Relaxed surfaces of BaHf20Se12 (P2/m)

Miller indices refer to the conventional cell with roughly a = 6.0 Å, b = 3.5 Å, c = 35.0 Å, beta = 93.2°. A slab's termination, or an adsorbate's site, needn't be the most stable one. Unless it was free, the lattice is the bulk crystal's, which may come from another functional.

A (001) slab with BaHf20Se10 beyond the crystal's formula (Ba4Hf80Se46), relaxed in r2SCAN:
130
Lattice="6.0075 0 0 0 7.0065 0 0 0 85.5811" pbc="T T F"
Ba 3.273 5.606 9.03
Se 2.968 1.742 10.215
Se 5.996 3.609 10.236
Se 0.038 6.921 10.234
Hf 5.006 1.751 11.946
Hf 2.022 3.541 12.056
Hf 4.979 5.251 12.133
Hf 2.029 6.977 12.105
Hf 0.999 1.76 14.348
Hf 4.034 0.033 14.396
Hf 4.02 3.465 14.383
Hf 1.023 5.247 14.403
Se 0.023 0.01 16.284
Se 3.016 1.751 16.287
Se 0.017 3.491 16.284
Se 3.035 5.251 16.276
Hf 1.019 5.253 18.147
Hf 1.013 1.75 18.158
Hf 4.019 3.502 18.154
Hf 4.02 7.004 18.152
Hf 5.01 1.75 20.44
Hf 2.007 3.503 20.439
Hf 5.015 5.253 20.437
Hf 2.008 7.003 20.438
Se 3.002 1.75 22.326
Se 0 3.502 22.327
Se 3.004 5.253 22.325
Se 0 7.004 22.326
Hf 5.012 1.75 24.211
Hf 2.008 3.502 24.212
Hf 5.012 5.254 24.212
Hf 2.008 7.005 24.212
Hf 1.015 1.75 26.493
Hf 4.019 3.502 26.493
Hf 1.015 5.253 26.493
Hf 4.019 7.005 26.493
Se 3.023 1.75 28.378
Se 0.02 3.502 28.378
Se 3.023 5.253 28.378
Se 0.02 7.005 28.378
Hf 1.015 1.75 30.266
Hf 4.019 3.502 30.265
Hf 1.014 5.254 30.266
Hf 4.019 7.005 30.265
Hf 5.009 1.75 32.552
Hf 2.009 3.502 32.552
Hf 5.009 5.253 32.552
Hf 2.009 7.005 32.552
Se 3.001 1.75 34.422
Se 0.001 3.502 34.414
Se 3.001 5.254 34.422
Se 0.001 7.005 34.414
Hf 5.019 1.75 36.305
Hf 1.999 3.502 36.321
Hf 5.019 5.254 36.305
Hf 1.999 7.005 36.321
Hf 4.03 3.502 38.629
Hf 4.03 7.005 38.629
Hf 1.004 1.75 38.679
Hf 1.004 5.253 38.679
Se 3.066 1.75 40.383
Se 5.985 3.502 40.414
Se 3.066 5.254 40.383
Se 5.985 7.005 40.414
Ba 2.047 0 42.791
Ba 2.047 3.503 42.791
Se 4.116 0.002 45.167
Se 1.027 1.753 45.198
Se 4.116 3.505 45.167
Se 1.027 5.256 45.198
Hf 3.09 1.753 46.902
Hf 3.09 5.256 46.902
Hf 0.063 0.001 46.952
Hf 0.063 3.505 46.952
Hf 2.094 0.001 49.26
Hf 5.082 1.753 49.277
Hf 2.094 3.505 49.26
Hf 5.082 5.256 49.277
Se 4.092 0.001 51.167
Se 1.093 1.753 51.159
Se 4.092 3.505 51.167
Se 1.093 5.256 51.159
Hf 2.084 0.001 53.029
Hf 5.092 1.753 53.03
Hf 2.084 3.505 53.029
Hf 5.092 5.256 53.03
Hf 0.075 0.001 55.316
Hf 3.079 1.753 55.316
Hf 0.075 3.505 55.316
Hf 3.079 5.256 55.316
Se 4.074 0.001 57.203
Se 1.07 1.753 57.203
Se 4.074 3.505 57.203
Se 1.07 5.256 57.203
Hf 0.075 0.002 59.088
Hf 3.078 1.753 59.088
Hf 0.075 3.505 59.088
Hf 3.078 5.256 59.088
Hf 2.085 0.002 61.369
Hf 5.089 1.753 61.369
Hf 2.085 3.504 61.369
Hf 5.089 5.256 61.37
Se 4.093 0.002 63.255
Se 1.089 1.753 63.256
Se 4.094 3.504 63.254
Se 1.091 5.257 63.255
Hf 2.085 0.003 65.143
Hf 5.086 1.753 65.144
Hf 2.086 3.503 65.142
Hf 5.091 5.257 65.141
Hf 0.073 0.002 67.429
Hf 3.074 1.754 67.434
Hf 0.075 3.504 67.427
Hf 3.08 5.256 67.423
Se 1.059 1.755 69.305
Se 4.076 3.516 69.297
Se 1.078 5.255 69.294
Se 4.07 6.997 69.297
Hf 3.07 1.759 71.178
Hf 0.074 3.541 71.198
Hf 3.095 5.246 71.234
Hf 0.059 6.974 71.185
Hf 5.122 1.756 73.448
Hf 2.064 0.03 73.476
Hf 2.071 3.466 73.525
Hf 5.095 5.256 73.635
Se 4.056 0.086 75.347
Se 4.105 3.398 75.345
Se 1.125 5.265 75.367
Ba 0.821 1.4 76.552
